Relaxed structures: AlOCl on WSTe

In the stack, the two sheets are strained by up to about 3% to share a cell.

The stack (Al24Cl24O24S14Te14W14), relaxed in r2SCAN+rVV10:
114
Lattice="11.7313 0 0 2.9854 11.5897 0 0 0 26.0399" pbc="T T F"
S 1.953 0 6.999
S 7.819 0 6.999
S 4.891 1.657 6.999
S 10.757 1.657 6.999
S 1.967 3.312 6.999
S 7.833 3.312 6.999
S 4.908 4.968 6.999
S 10.774 4.968 6.998
S 1.982 6.624 6.999
S 7.847 6.624 6.999
S 4.923 8.279 6.999
S 10.788 8.279 6.999
S 7.863 9.935 6.999
S 13.728 9.934 6.999
W 0.005 -0.001 8.475
W 2.945 1.654 8.473
W 8.812 1.654 8.474
W 5.886 3.312 8.474
W 11.752 3.311 8.475
W 2.962 4.966 8.476
W 8.828 4.967 8.475
W 5.9 6.621 8.477
W 11.767 6.622 8.476
W 2.976 8.277 8.477
W 8.841 8.277 8.478
W 5.917 9.933 8.476
W 11.781 9.933 8.476
W 8.857 11.588 8.475
Te 1.95 0.002 10.369
Te 7.819 0.003 10.373
Te 4.892 1.656 10.366
Te 10.759 1.657 10.372
Te 1.969 3.311 10.372
Te 7.835 3.311 10.367
Te 4.908 4.966 10.374
Te 10.776 4.966 10.371
Te 1.985 6.623 10.374
Te 7.848 6.622 10.376
Te 4.924 8.28 10.375
Te 10.788 8.279 10.375
Te 7.864 9.937 10.375
Te 13.727 9.936 10.373
Cl 9.721 0.653 14.047
Cl 12.174 2.585 14.046
Cl 2.897 4.517 14.046
Cl 5.35 6.449 14.047
Cl 12.44 7.414 14.048
Cl 7.801 8.379 14.048
Cl 3.164 9.345 14.048
Cl 10.253 10.31 14.048
Cl 5.084 1.618 14.055
Cl 7.534 3.552 14.054
Cl 9.985 5.483 14.051
Cl 5.617 11.276 14.052
Al 3.856 0.653 15.729
Al 10.948 1.619 15.727
Al 6.309 2.585 15.729
Al 1.669 3.55 15.727
Al 8.762 4.516 15.729
Al 4.122 5.482 15.727
Al 11.214 6.448 15.728
Al 6.576 7.413 15.727
Al 13.667 8.379 15.727
Al 9.028 9.345 15.727
Al 4.389 10.31 15.728
Al 11.48 11.277 15.727
O 0.31 0.17 16.156
O 7.402 1.136 16.156
O 2.762 2.102 16.157
O 9.855 3.067 16.156
O 5.215 4.033 16.156
O 12.307 4.999 16.157
O 7.669 5.965 16.157
O 3.029 6.931 16.156
O 10.121 7.897 16.157
O 5.482 8.862 16.157
O 12.574 9.828 16.156
O 7.935 10.794 16.157
O 9.722 0.653 16.93
O 5.082 1.619 16.932
O 12.175 2.585 16.93
O 7.535 3.55 16.931
O 2.896 4.516 16.93
O 9.988 5.482 16.931
O 5.348 6.447 16.93
O 12.441 7.413 16.93
O 7.802 8.379 16.931
O 3.162 9.345 16.93
O 10.254 10.311 16.93
O 5.615 11.277 16.931
Al 6.176 0.169 17.367
Al 1.536 1.136 17.367
Al 8.628 2.101 17.366
Al 3.989 3.067 17.367
Al 11.081 4.033 17.367
Al 6.442 4.999 17.366
Al 1.803 5.964 17.367
Al 8.895 6.931 17.367
Al 4.256 7.896 17.366
Al 11.347 8.862 17.367
Al 6.708 9.828 17.367
Al 13.8 10.794 17.366
Cl 0.31 0.169 19.038
Cl 7.402 1.135 19.039
Cl 2.763 2.102 19.039
Cl 9.855 3.067 19.038
Cl 5.215 4.033 19.039
Cl 12.308 4.999 19.039
Cl 7.668 5.964 19.038
Cl 3.029 6.93 19.039
Cl 10.121 7.896 19.039
Cl 5.482 8.862 19.038
Cl 12.574 9.828 19.039
Cl 7.935 10.794 19.039
